Relaxed crystal structures

Y3AcAu4Sn4 (P-43m), relaxed in r2SCAN:
{"group": "P-43m", "cell": {"a": 6.825}, "sites": [["Ac", "1a", 0, 0, 0], ["Y", "3c", 0, 0.5, 0.5], ["Sn", "1b", 0.5, 0.5, 0.5], ["Sn", "3d", 0.5, 0, 0], ["Au", "4e", 0.2604, 0.2604, 0.2604]]}

CaThAu2Sn2 (P-4m2), relaxed in r2SCAN:
{"group": "P-4m2", "cell": {"a": 4.84, "c": 6.827}, "sites": [["Th", "1a", 0, 0, 0], ["Ca", "1c", 0.5, 0.5, 0.5], ["Sn", "1b", 0.5, 0.5, 0], ["Sn", "1d", 0, 0, 0.5], ["Au", "2g", 0, 0.5, 0.2517]]}

YThAu2AlSn (P-4m2), relaxed in HSEsol:
{"group": "P-4m2", "cell": {"a": 4.719, "c": 6.684}, "sites": [["Th", "1a", 0, 0, 0], ["Y", "1c", 0.5, 0.5, 0.5], ["Al", "1b", 0.5, 0.5, 0], ["Sn", "1d", 0, 0, 0.5], ["Au", "2g", 0, 0.5, 0.2456]]}

YThAu2AlSn (P-4m2), relaxed in r2SCAN:
{"group": "P-4m2", "cell": {"a": 4.768, "c": 6.745}, "sites": [["Th", "1a", 0, 0, 0], ["Y", "1c", 0.5, 0.5, 0.5], ["Al", "1b", 0.5, 0.5, 0], ["Sn", "1d", 0, 0, 0.5], ["Au", "2g", 0, 0.5, 0.2428]]}

YThAu2InSn (P-4m2), relaxed in r2SCAN:
{"group": "P-4m2", "cell": {"a": 4.821, "c": 6.786}, "sites": [["Th", "1a", 0, 0, 0], ["Y", "1c", 0.5, 0.5, 0.5], ["In", "1b", 0.5, 0.5, 0], ["Sn", "1d", 0, 0, 0.5], ["Au", "2g", 0, 0.5, 0.2525]]}

ThScAu2InSn (P-4m2), relaxed in r2SCAN:
{"group": "P-4m2", "cell": {"a": 4.743, "c": 6.696}, "sites": [["Th", "1a", 0, 0, 0], ["Sc", "1c", 0.5, 0.5, 0.5], ["In", "1b", 0.5, 0.5, 0], ["Sn", "1d", 0, 0, 0.5], ["Au", "2g", 0, 0.5, 0.2657]]}

Th2TcAuSnTe (R3m), relaxed in r2SCAN:
{"group": "R3m", "cell": {"a": 4.818, "c": 23.712}, "sites": [["Th", "3a", 0, 0, 0.003], ["Th", "3a", 0, 0, 0.4977], ["Tc", "3a", 0, 0, 0.1202], ["Au", "3a", 0, 0, 0.6229], ["Sn", "3a", 0, 0, 0.2456], ["Te", "3a", 0, 0, 0.7577]]}

ThScAu2InSn (I-4), relaxed in r2SCAN:
{"group": "I-4", "cell": {"a": 6.72, "c": 13.354}, "sites": [["Th", "2a", 0, 0, 0], ["Th", "2c", 0, 0.5, 0.25], ["Sc", "2b", 0, 0, 0.5], ["Sc", "2d", 0, 0.5, 0.75], ["In", "4e", 0, 0, 0.252], ["Sn", "4f", 0, 0.5, 0.9983], ["Au", "8g", 0.2675, 0.2488, 0.1261]]}

ThScAu2InSn (P3m1), relaxed in r2SCAN:
{"group": "P3m1", "cell": {"a": 4.636, "c": 7.554}, "sites": [["Th", "1a", 0, 0, 0], ["Sc", "1a", 0, 0, 0.5086], ["Au", "1b", "1/3", "2/3", 0.3452], ["Sn", "1c", "2/3", "1/3", 0.2471], ["Au", "1c", "2/3", "1/3", 0.7998], ["In", "1b", "1/3", "2/3", 0.7152]]}
